Relaxed crystal structures

CaHg3Se4 (P-43m), relaxed in r2SCAN+rVV10:
{"group": "P-43m", "cell": {"a": 6.243}, "sites": [["Ca", "1a", 0, 0, 0], ["Hg", "3c", 0, 0.5, 0.5], ["Se", "4e", 0.2594, 0.2594, 0.2594]]}

CaSe (F-43m), relaxed in r2SCAN+rVV10:
{"group": "F-43m", "cell": {"a": 6.532}, "sites": [["Ca", "4a", 0, 0, 0], ["Se", "4c", 0.25, 0.25, 0.25]]}
